Relaxed surfaces of CaY5Ni2N6 (P4mm)

Miller indices refer to the conventional cell with roughly a = 4.9 Å, c = 8.4 Å. A slab's termination, or an adsorbate's site, needn't be the most stable one. Unless it was free, the lattice is the bulk crystal's, which may come from another functional.

A (100) slab (3 Ca, 18 N, 6 Ni and 15 Y atoms, net moment 2 μB), relaxed in PBEsol with the first 14 atoms held:
42
Lattice="4.863 0 0 0 8.3724 0 0 0 27.4575" pbc="T T F"
Ni 2.432 0.005 12.513
Ca 0 1.798 12.513
N 2.432 1.818 12.513
Y 2.432 4.164 12.513
N 0 4.291 12.513
N 2.432 6.532 12.513
Y 0 6.56 12.513
Ni 0 0.005 14.945
N 0 1.818 14.945
Y 2.432 1.801 14.945
Y 0 4.164 14.945
N 2.432 4.172 14.945
N 0 6.532 14.945
Y 2.432 6.541 14.945
Ca 0 1.888 7.607
Ni 2.432 0.018 7.735
N 2.432 1.816 7.707
Y 2.432 4.178 7.708
N 0 4.314 7.733
Y 0 6.514 7.734
N 2.432 6.557 7.743
Ni 0 0.012 10.034
N 0 1.824 10.046
N 2.432 4.172 10.045
Y 2.432 1.788 10.085
Y 0 4.151 10.1
N 0 6.525 10.054
Y 2.432 6.555 10.108
Y 2.432 4.172 17.337
Ni 2.432 0.011 17.432
Ca 0 1.779 17.366
N 2.432 1.846 17.427
N 0 4.284 17.409
N 2.432 6.525 17.408
Y 0 6.592 17.354
Y 2.432 1.883 19.713
Y 0 4.184 19.716
N 2.432 4.188 19.708
N 0 6.534 19.75
Y 2.432 6.486 19.722
Ni 0 0.004 19.797
N 0 1.819 19.842

A (001) slab (2 Ca, 12 N, 4 Ni and 10 Y atoms, net moment 0.9 μB), relaxed in PBEsol with the first 10 atoms held:
28
Lattice="4.863 0 0 0 4.863 0 0 0 29.6992" pbc="T T F"
Ni 2.432 0 11.864
Ni 0 2.432 11.864
Ca 0 0 13.657
N 2.432 0 13.677
N 0 2.432 13.677
Y 2.432 2.432 13.66
Y 2.432 0 16.022
Y 0 2.432 16.022
N 2.432 2.432 16.031
N 0 0 16.15
Y 2.432 0 7.739
Y 0 2.432 7.739
N 0 0 7.788
N 2.432 2.432 7.791
N 2.432 0 9.989
N 0 2.432 9.989
Y 0 0 10.087
Y 2.432 2.432 10.07
Y 0 0 18.431
N 2.432 0 18.385
N 0 2.432 18.385
Y 2.432 2.432 18.391
Ni 2.432 0 20.243
Ni 0 2.432 20.243
N 2.432 0 22.043
N 0 2.432 22.043
Y 2.432 2.432 21.987
Ca 0 0 22.17
